Relaxed crystal structures

ThPt2Si (Cmcm), relaxed in r2SCAN:
{"group": "Cmcm", "cell": {"a": 4.024, "b": 18.453, "c": 4.194}, "sites": [["Th", "4c", 0, 0.1015, 0.25], ["Pt", "4c", 0, 0.4511, 0.25], ["Pt", "4c", 0, 0.7496, 0.25], ["Si", "4c", 0, 0.3224, 0.25]]}

Lu2PtSi (Amm2), relaxed in r2SCAN:
{"group": "Amm2", "cell": {"a": 4.124, "b": 3.849, "c": 10.437}, "sites": [["Lu", "2a", 0, 0, 0.14], ["Lu", "2b", 0.5, 0, 0.8557], ["Pt", "2a", 0, 0, 0.4198], ["Si", "2b", 0.5, 0, 0.5747]]}

ThPt2Si (Pnma), relaxed in r2SCAN:
{"group": "Pnma", "cell": {"a": 7.722, "b": 6.856, "c": 5.717}, "sites": [["Th", "4c", 0.0392, 0.25, 0.1491], ["Pt", "8d", 0.1793, 0.0468, 0.5907], ["Si", "4c", 0.3813, 0.25, 0.8436]]}

LaPt2Si (Pnma), relaxed in r2SCAN:
{"group": "Pnma", "cell": {"a": 7.634, "b": 6.846, "c": 5.875}, "sites": [["La", "4c", 0.0255, 0.25, 0.1464], ["Pt", "8d", 0.1742, 0.051, 0.5879], ["Si", "4c", 0.3695, 0.25, 0.8542]]}

LaPt2Si (Amm2), relaxed in r2SCAN:
{"group": "Amm2", "cell": {"a": 4.175, "b": 4.178, "c": 18.36}, "sites": [["La", "2a", 0, 0, 0.098], ["La", "2b", 0.5, 0, 0.8863], ["Pt", "2a", 0, 0, 0.4497], ["Pt", "2a", 0, 0, 0.7503], ["Pt", "2b", 0.5, 0, 0.2481], ["Pt", "2b", 0.5, 0, 0.6459], ["Si", "2a", 0, 0, 0.3157], ["Si", "2b", 0.5, 0, 0.5184]]}
